Relaxed structures: amorphous Ge34Sn12Se54

A learned potential made each cell by melting and quenching, and DFT then relaxed it at 0 K.

A cell of the glass, with its volume free (34 Ge, 54 Se and 12 Sn atoms), relaxed in r2SCAN+rVV10:
100
Lattice="13.9606 0 0 0 13.9606 0 0 0 13.9606" pbc="T T T"
Ge 10.374 13.784 0.043
Se 8.285 5.404 0.224
Ge 8.043 11.265 0.21
Sn 4.929 2.932 0.517
Se 5.291 0.129 0.647
Se 6.101 10.157 0.661
Se 12.231 12.379 0.742
Se 11.762 7.02 1.264
Se 10.846 1.862 1.358
Se 2.999 8.981 1.501
Se 8.677 13.018 1.62
Se 4.996 6.039 1.742
Se 1.858 12.794 1.956
Sn 13.567 1.241 2.273
Se 2.848 2.446 2.318
Ge 3.781 0.272 2.45
Ge 7.54 8.033 2.495
Se 7.021 2.855 2.61
Sn 10.159 4.624 2.79
Sn 13.942 6.997 2.79
Ge 1.866 10.521 2.91
Se 13.505 9.891 3
Sn 5.186 11.021 3.109
Se 13.457 3.71 3.41
Ge 6.289 4.964 3.415
Ge 3.706 7.467 3.403
Se 9.356 9.657 3.46
Ge 11.229 12.178 4.123
Se 8.232 6.148 4.183
Se 5.802 8.612 4.259
Ge 7.711 11.31 4.362
Sn 2.404 4.569 4.494
Se 4.773 13.934 4.575
Se 12.933 13.889 4.713
Se 10.078 2.79 4.82
Se 12.077 7.363 4.789
Se 2.685 10.524 5.104
Se 9.036 13.289 5.075
Sn 6.625 2.178 5.32
Sn 2.065 13.313 5.306
Se 5.11 4.529 5.438
Ge 13.481 9.414 5.556
Sn 12.664 2.595 5.807
Ge 9.769 8.949 5.927
Se 1.834 2.384 6.074
Ge 12.161 5.352 6.269
Se 11.501 10.85 6.32
Se 1.968 6.685 6.499
Se 7.614 10.364 6.638
Ge 8.875 3.738 6.745
Se 10.18 5.725 7.524
Ge 8.927 12.353 7.457
Se 6.651 13.696 7.606
Ge 13.912 6.29 7.765
Se 3.481 9.401 7.973
Se 9.775 1.793 8.122
Se 2.835 13.124 8.063
Se 6.612 6.779 8.302
Sn 1.016 10.425 8.287
Ge 2.189 1.605 8.369
Sn 3.349 5.375 8.511
Se 6.108 3.001 8.624
Se 13.945 0.927 8.873
Se 13.345 8.27 9.017
Ge 4.999 12.754 9.087
Sn 12.375 3.081 9.226
Ge 7.771 1.216 9.399
Se 0.758 4.834 9.566
Se 8.982 9.072 9.676
Ge 4.788 10.295 9.693
Ge 6.595 8.518 9.949
Ge 6.507 5.008 9.994
Ge 3.905 2.664 10.081
Se 8.899 4.829 10.545
Se 3.526 7.064 10.538
Se 11.5 11.762 10.705
Se 4.926 0.395 10.916
Ge 1.532 10.616 11.021
Ge 0.314 6.984 11.146
Ge 9.569 10.59 11.388
Se 11.891 6.267 11.47
Ge 9.351 0.311 11.576
Se 0.737 12.885 11.559
Se 7.792 12.221 11.84
Se 12.707 2.061 11.936
Ge 4.91 5.628 11.938
Se 3.819 10.551 11.858
Se 6.493 7.643 12.195
Ge 8.99 6.995 12.26
Se 2.594 2.108 12.556
Ge 12.994 11.638 12.608
Ge 8.99 3.719 12.7
Se 7.658 1.804 12.789
Se 0.144 9.548 12.783
Ge 3.259 13.596 12.868
Ge 11.314 3.288 13.4
Se 0.865 5.164 13.566
Ge 12.471 5.472 13.608
Se 9.786 9.673 13.575
Ge 0.565 2.676 13.772

A cell of the glass, with its volume free (34 Ge, 54 Se and 12 Sn atoms), relaxed in r2SCAN+rVV10:
100
Lattice="14.0761 0 0 0 14.0761 0 0 0 14.0761" pbc="T T T"
Se 13.814 7.197 0.119
Ge 3.006 1.45 0.336
Se 6.716 7.397 0.305
Ge 5.721 4.226 0.539
Ge 1.543 8.761 0.468
Se 8.76 5.008 0.811
Se 10.57 8.257 0.842
Se 10.675 1.594 1.043
Se 6.652 1.848 1.141
Se 3.256 3.707 1.072
Se 8.767 11.566 1.054
Sn 13.156 12.023 1.072
Se 3.195 7.274 1.404
Ge 8.765 2.845 1.704
Sn 13.645 4.819 1.835
Ge 10.842 5.991 1.76
Se 5.304 10.398 1.833
Se 13.889 0.335 2.015
Se 3.691 0.081 2.136
Se 1.084 10.241 2.244
Ge 7.11 8.758 2.301
Ge 9.529 9.667 2.637
Ge 5.626 1.085 3.362
Ge 11.109 1.772 3.367
Se 11.74 11.681 3.457
Sn 3.352 9.105 3.59
Se 10.082 6.592 4.034
Se 8.99 2.726 4.058
Se 12.784 3.297 4.078
Se 5.952 7.482 4.08
Se 13.663 6.844 4.338
Ge 6.346 12.674 4.366
Ge 11.389 13.702 4.508
Se 4.865 3.176 4.603
Se 3.961 11.842 4.757
Sn 2.257 2.447 4.889
Se 7.913 10.605 5.184
Sn 7.703 5.55 5.336
Ge 11.819 5.417 5.39
Ge 12.399 8.979 5.526
Se 9.304 13.894 5.723
Se 0.428 10.573 5.846
Se 13.15 0.14 6.059
Ge 6.361 8.886 6.246
Se 2.46 7.634 6.533
Se 6.195 13.874 6.597
Ge 0.319 6.233 6.71
Ge 9.11 11.821 6.889
Ge 4.07 12.858 6.871
Se 8.45 7.638 7.043
Se 2.614 0.639 7.113
Ge 10.974 2.043 7.131
Ge 13.119 12.084 7.086
Se 2.288 3.859 7.273
Sn 4.749 2.554 7.366
Se 5.645 5.734 7.484
Se 11.109 10.751 7.521
Se 8.783 3.501 7.668
Se 12.811 7.929 7.79
Ge 3.327 5.984 8.161
Sn 1.107 9.427 8.333
Se 12.486 3.655 8.564
Se 3.774 11.339 8.689
Se 7.619 11.817 8.757
Ge 6.647 7.599 8.908
Se 10.796 0.394 9.049
Ge 10.312 4.625 9.197
Se 13.847 12.061 9.281
Ge 10.13 7.121 9.6
Sn 8.407 1.531 9.781
Sn 0.731 0.459 9.936
Ge 2.913 7.766 10.341
Ge 4.66 4.499 10.385
Se 0.769 6.38 10.428
Ge 2.977 12.906 10.434
Ge 12.087 2.067 10.55
Se 7.944 6.341 10.645
Se 5.08 0.023 10.797
Se 2.575 3.004 11.046
Ge 8.512 11.66 10.97
Se 9.902 3.322 11.255
Se 10.591 10.766 11.569
Se 13.762 9.903 11.711
Se 11.262 6.558 11.831
Se 6.632 10.434 11.799
Se 4.378 6.459 11.877
Ge 13.354 7.596 11.858
Ge 4.22 1.698 12.231
Se 6.08 3.24 12.247
Ge 2.074 9.484 12.188
Se 8.583 13.721 12.214
Se 13.854 13.729 12.409
Se 3.026 11.661 12.529
Sn 8.734 8.446 12.613
Sn 1.847 5.021 12.937
Se 13.574 3.344 13.501
Ge 10.496 12.452 13.507
Ge 4.684 8.698 13.941
Sn 6.394 12.258 13.851
Ge 0.523 1.215 13.995

A cell of the glass, with its volume free (34 Ge, 54 Se and 12 Sn atoms), relaxed in r2SCAN+rVV10:
100
Lattice="14.0026 0 0 0 14.0026 0 0 0 14.0026" pbc="T T T"
Ge 9.243 12.278 0.117
Ge 4.498 13.841 0.225
Ge 6.795 0.787 0.27
Se 9.578 7.565 0.364
Ge 11.137 9.348 0.441
Se 10.639 2.838 0.513
Sn 8.392 4.702 0.584
Ge 0.781 7.282 0.683
Se 3.058 5.009 1.135
Se 4.891 8.615 1.147
Se 7.589 11.17 1.418
Se 10.992 13.165 1.437
Ge 10.013 1.182 2.126
Ge 1.301 13.539 2.076
Sn 4.697 3.108 2.239
Se 3.702 12.96 2.348
Se 7.661 0.905 2.492
Se 0.849 1.773 2.603
Se 11.266 10.144 2.672
Ge 1.43 10.326 2.784
Se 6.361 5.073 2.981
Sn 12.232 3.743 3.187
Ge 10.599 7.568 3.346
Ge 8.994 10.94 3.586
Se 0.128 12.205 3.594
Se 9.828 4.912 3.848
Sn 1.492 5.128 3.807
Sn 5.375 7.468 3.833
Se 0.12 8.474 3.766
Se 8.253 8.494 3.946
Se 11.094 1.485 4.185
Ge 4.751 0.393 4.502
Se 3.231 10.114 4.508
Se 3.206 3.316 4.884
Se 6.205 12.285 4.984
Ge 1.445 1.65 5.087
Sn 7.883 3.316 5.056
Ge 1.789 8.482 5.439
Se 3.012 6.474 5.563
Se 11.433 7.708 5.786
Se 2.738 13.748 5.771
Se 13.303 4.349 5.85
Ge 10.9 5.247 6.214
Ge 13.125 1.859 6.346
Se 7.312 5.649 6.438
Sn 8.847 8.154 6.663
Se 9.405 10.994 6.802
Ge 4.504 11.395 6.81
Se 5.342 8.983 7.014
Ge 12.647 10.245 6.957
Ge 7.297 13.329 6.957
Ge 9.935 13.531 6.98
Se 5.805 1.366 7.219
Se 9.481 2.761 7.352
Se 0.728 8.735 7.573
Se 13.979 12.371 7.656
Ge 4.741 4.343 8
Ge 8.469 4.679 8.295
Ge 1.963 10.917 8.426
Ge 3.8 0.611 8.739
Se 13.827 1.412 8.696
Se 6.214 12.172 8.844
Ge 7.12 9.837 8.901
Se 2.95 2.952 9.022
Ge 3.715 8.744 8.969
Ge 9.65 10.977 9.324
Ge 7.263 1.51 9.4
Se 9.853 6.261 9.374
Se 11.928 9.823 9.38
Se 10.287 13.371 9.393
Se 3.903 6.229 9.563
Se 6.743 3.952 9.812
Ge 13.023 12.097 9.995
Se 13.813 5.22 10.192
Ge 13.027 2.937 10.28
Ge 6.176 6.95 10.268
Se 10.637 2.769 10.73
Se 5.374 9.331 10.792
Se 1.224 10.789 10.759
Se 5.294 0.862 10.878
Sn 4.172 3.184 11.682
Sn 2.093 13.516 11.688
Sn 10.063 5.18 11.841
Ge 12.469 6.605 11.817
Se 13.787 1.998 12.318
Ge 1.277 4.698 12.356
Se 2.234 7.238 12.458
Ge 11.389 1.18 12.616
Se 8.197 13.778 12.63
Se 6.196 6.187 12.73
Se 10.345 10.79 12.669
Se 4.24 12.01 12.758
Sn 7.261 8.98 13.502
Se 6.472 3.001 13.575
Se 2.987 1.558 13.656
Se 13.355 9.138 13.652
Se 13.356 5.364 13.882
Ge 4.152 6.725 13.871
Sn 2.158 10.394 13.945
Se 0.584 12.686 13.935

A cell of the glass, with its volume free (34 Ge, 54 Se and 12 Sn atoms), relaxed in r2SCAN+rVV10:
100
Lattice="13.9391 0 0 0 13.9391 0 0 0 13.9391" pbc="T T T"
Se 8.159 6.898 0.008
Se 12.515 1.004 0.114
Sn 5.267 5.846 0.128
Ge 11.201 7.786 0.123
Ge 13.32 10.872 0.521
Se 5.876 0.764 0.601
Ge 0.576 1.892 0.966
Ge 11.456 3.207 1.135
Se 13.897 4.164 1.246
Se 9.171 0.511 1.487
Se 2.563 10.866 1.45
Se 3.773 3.944 1.58
Se 6.358 11.21 1.789
Se 7.768 4.029 1.876
Se 4.901 7.825 2.029
Ge 8.667 6.198 2.224
Se 11.087 6.471 2.295
Sn 11.475 13.844 2.799
Ge 3.509 1.553 3.078
Ge 4.308 10.187 3.055
Se 0.979 0.981 3.151
Sn 0.556 11.583 3.155
Se 10.14 10.635 3.257
Se 1.904 6.123 3.37
Ge 8.059 0.705 3.535
Se 11.42 2.572 3.562
Se 13.329 9.082 3.551
Ge 6.449 12.748 3.645
Ge 4.192 6.581 3.935
Se 7.831 7.51 3.991
Ge 7.308 3.132 4.074
Sn 13.897 3.423 4.34
Se 4.206 13.21 4.294
Sn 10.768 8.334 4.602
Ge 5.095 4.27 4.692
Ge 0.724 7.6 4.788
Se 3.249 2.889 5.132
Se 9.733 0.019 5.177
Ge 9.321 11.569 5.243
Se 8.949 4.082 5.53
Se 6.975 11.274 5.494
Se 2.07 11.151 5.682
Se 4.513 8.039 5.834
Se 13.222 13.333 6.022
Se 13.206 6.262 6.135
Ge 2.317 8.853 6.135
Sn 7.91 6.352 6.535
Ge 4.777 13.085 6.805
Se 6.552 1.024 6.854
Se 5.372 4.918 7.019
Se 10.461 10.465 7.003
Se 13.332 2.953 7.237
Ge 0.029 11.263 7.235
Se 2.599 0.495 7.393
Ge 12.775 0.748 7.896
Sn 10.579 3.501 8.082
Sn 1.865 5.798 8.059
Ge 5.877 2.851 8.199
Ge 12.701 7.728 8.191
Se 10.4 6.44 8.312
Se 1.651 8.578 8.34
Se 10.439 0.484 8.463
Ge 1.545 12.646 8.823
Ge 3.76 1.831 9.036
Se 7.667 9.031 9.133
Se 4.582 10.689 9.123
Ge 9.272 11.065 9.131
Ge 8.039 3.313 9.404
Se 4.129 6.518 9.782
Ge 6.891 13.43 9.791
Se 13.928 0.223 9.916
Se 13.877 6.165 9.948
Se 2.034 3.263 9.997
Ge 9.333 7.327 10.392
Se 11.145 9.896 10.561
Se 4.516 0.238 10.695
Ge 6.139 10.025 10.745
Ge 3.169 11.996 10.696
Se 11.181 3.16 10.803
Se 7.691 5.387 10.792
Ge 10.467 0.781 10.98
Se 7.983 1.45 11.075
Ge 3.47 4.75 11.227
Sn 0.13 9.045 11.246
Ge 3.036 8.074 11.447
Ge 11.948 12.255 11.609
Se 7.154 11.881 11.892
Sn 13.415 4.21 11.956
Se 5.279 3.448 12.067
Se 11.328 6.067 12.334
Se 0.385 11.68 12.342
Se 5.181 8.823 12.57
Ge 9.198 4.697 12.833
Sn 9.477 9.681 12.791
Se 2.468 6.068 12.935
Se 2.175 1.249 13.247
Sn 4.671 12.332 13.787
Ge 4.225 2.293 13.915
Se 13.612 8.411 13.908
Se 10.976 11.643 13.926

A cell of the glass, with its volume free (34 Ge, 54 Se and 12 Sn atoms), relaxed in r2SCAN+rVV10:
100
Lattice="14.0143 0 0 0 14.0143 0 0 0 14.0143" pbc="T T T"
Ge 10.625 13.503 0.035
Se 2.713 11.505 0.099
Sn 0.927 8.157 0.443
Se 6.756 11.818 0.562
Se 1.997 1.628 0.843
Ge 8.754 6.654 0.847
Se 12.537 6.669 0.847
Ge 13.105 11.409 0.805
Ge 4.37 1.401 0.948
Se 10.575 11.326 1.099
Ge 6.606 9.261 1.338
Ge 13.912 4.527 1.533
Se 9.693 0.938 1.625
Se 5.522 3.353 1.627
Ge 4.585 11.74 1.563
Se 9.619 4.514 1.834
Se 1.979 5.869 1.979
Se 6.755 6.634 2.287
Se 13.859 9.593 2.619
Se 4.489 13.813 2.723
Ge 12.358 7.791 2.956
Se 4.822 9.923 3.002
Se 10.097 8.355 3.349
Ge 7.986 4.976 3.588
Sn 10.384 13.004 3.689
Ge 6.549 2.796 3.856
Ge 1.367 13.247 4.038
Se 8.185 11.443 4.299
Se 13.111 0.501 4.394
Se 1.297 3.46 4.445
Ge 1.844 5.942 4.442
Se 11.314 3.546 4.874
Se 4.545 3.792 4.984
Ge 9.176 6.74 4.987
Se 13.322 6.926 4.977
Sn 6.763 13.723 5.033
Se 9.208 0.893 5.439
Ge 13.368 2.602 5.494
Se 11.872 11.285 5.509
Se 2.922 0.606 5.61
Ge 11.325 5.733 5.786
Se 1.311 11.396 5.823
Se 5.467 7.217 5.89
Ge 9.616 10.537 6.184
Ge 7.797 8.483 6.279
Se 5.112 11.48 6.301
Ge 5.486 5.012 6.768
Ge 3.069 12.572 6.825
Ge 12.887 13.197 6.808
Sn 3.328 8.742 6.883
Ge 2.39 2.73 6.962
Se 7.665 4.184 7.227
Ge 10.444 0.022 7.301
Se 13.973 2.071 7.745
Se 6.09 0.747 7.849
Se 1.343 6.867 7.753
Se 11.544 5.356 8.128
Se 9.05 12.119 8.112
Se 11.913 9.183 8.281
Se 8.29 7.745 8.631
Ge 5.776 12.278 8.642
Se 9.862 1.824 8.852
Se 4.418 4.69 8.903
Ge 3.83 1.4 8.969
Ge 10.597 7.375 8.992
Se 4.747 9.112 9.162
Se 3.235 12.921 9.224
Ge 7.306 5.106 9.493
Ge 2.037 5.375 9.539
Se 1.106 10.185 9.493
Ge 13.891 8.003 9.627
Ge 7.858 0.609 9.748
Se 12.594 12.794 9.675
Sn 13.615 3.523 10.236
Sn 10.631 11.058 10.258
Ge 2.927 9.208 10.682
Se 7.129 2.727 10.871
Sn 11.61 1.152 11.045
Se 1.347 1.531 10.957
Ge 4.857 2.048 11.226
Ge 9.343 4.944 11.238
Se 10.984 6.844 11.307
Se 2.278 7.024 11.414
Sn 6.022 7.33 11.491
Sn 0.366 12.158 11.628
Se 7.873 9.386 11.751
Sn 6.498 11.716 11.873
Se 9.483 13.521 11.976
Se 3.973 3.942 12.378
Ge 4.155 10.333 12.54
Se 10.61 3.403 12.61
Se 13.066 9.996 12.728
Ge 1.907 2.862 12.84
Se 5.148 0.37 12.929
Se 7.593 5.529 12.936
Se 0.249 4.504 13
Sn 10.099 8.868 13.282
Se 12.861 0.057 13.493
Se 4.753 8.306 13.772
Sn 8.274 2.698 13.973

A cell of the glass, with its volume free (34 Ge, 54 Se and 12 Sn atoms), relaxed in r2SCAN+rVV10:
100
Lattice="14.04 0 0 0 14.04 0 0 0 14.04" pbc="T T T"
Ge 11.352 3.942 0.201
Se 3.433 10.548 0.304
Se 13.331 9.693 0.352
Se 6.579 13.208 0.399
Se 2.213 3.187 0.479
Se 8.619 5.861 0.553
Se 9.33 10.658 0.735
Ge 5.491 9.537 0.935
Se 12.645 2.083 1.032
Ge 0.743 5.488 0.955
Sn 11.368 8.034 1.137
Se 8.756 1.881 1.214
Ge 6.432 5.611 1.466
Ge 6.171 2.106 1.626
Ge 7.174 11.228 1.578
Ge 9.603 4.153 2.026
Se 0.966 0.182 2.38
Ge 5.172 7.554 2.407
Ge 13.409 12.222 2.473
Se 3.049 6.623 2.697
Ge 10.039 11.593 2.826
Se 12.753 6.373 3.149
Se 11.303 13.518 3.082
Se 6.53 4.007 3.216
Se 11.387 9.806 3.642
Se 4.315 12.371 3.635
Sn 1.195 8.348 3.835
Se 7.869 11.773 3.818
Ge 5.675 0.501 3.863
Sn 12.193 3.627 3.889
Ge 1.983 13.144 4.164
Ge 9.459 8.297 4.328
Se 4.034 2.124 4.547
Se 0.93 3.857 4.54
Se 6.201 8.036 4.514
Se 0.422 11.525 4.78
Ge 11.502 7.062 5.118
Se 8.77 1.752 5.456
Ge 1.386 6.031 5.645
Ge 2.696 0.665 5.841
Se 2.803 9.31 5.894
Ge 4.451 7.618 6.089
Sn 4.841 11.338 6.141
Ge 6.802 0.39 6.16
Se 11.469 4.926 6.19
Se 3.693 5.404 6.191
Se 12.701 1.343 6.274
Ge 0.877 2.251 6.342
Se 7.639 5.451 6.723
Se 12.851 8.442 6.666
Se 8.963 8.985 6.683
Se 11.291 12.059 6.827
Ge 7.992 3.1 7.231
Se 7.571 12.497 7.391
Ge 11.004 9.746 7.535
Se 3.693 13.408 7.523
Se 6.021 1.964 7.814
Ge 9.645 13.701 7.915
Ge 0.702 5.623 8.115
Se 5.57 8.263 8.114
Sn 13.574 12.892 8.182
Ge 12.204 2.743 8.387
Se 1.466 3.295 8.4
Sn 10.056 6.007 8.351
Ge 6.493 6.174 8.755
Se 9.609 3.261 8.978
Ge 1.155 9.279 9.026
Se 2.379 7.068 9.153
Se 5.231 4.467 9.717
Se 12.907 5.77 9.749
Se 12.366 0.699 9.857
Ge 11.377 9.488 9.997
Ge 13.347 8.061 10.234
Ge 10.572 13.096 10.356
Se 7.986 6.797 10.499
Se 12.506 11.564 10.548
Ge 1.461 0.731 10.606
Sn 7.467 9.611 10.85
Se 4.334 12.419 11.235
Se 3.779 1.531 11.3
Se 0.251 2.911 11.435
Se 1.471 10.296 11.373
Se 7.29 1.307 11.485
Sn 3.886 6.642 11.58
Sn 7.255 4.292 11.737
Se 9.925 9.387 11.823
Ge 3.91 9.994 11.936
Sn 7.065 12.634 11.862
Sn 2.768 3.848 11.974
Se 10.523 3.27 12.101
Ge 0.178 8.527 12.541
Se 10.31 13.396 12.775
Ge 9.199 1.448 12.87
Se 0.784 13.691 12.876
Se 6.653 8.464 13.208
Se 12.769 5.692 13.442
Ge 0.414 1.893 13.584
Se 5.258 4.662 13.639
Se 1.927 7.22 13.567
Sn 3.623 13.664 13.59
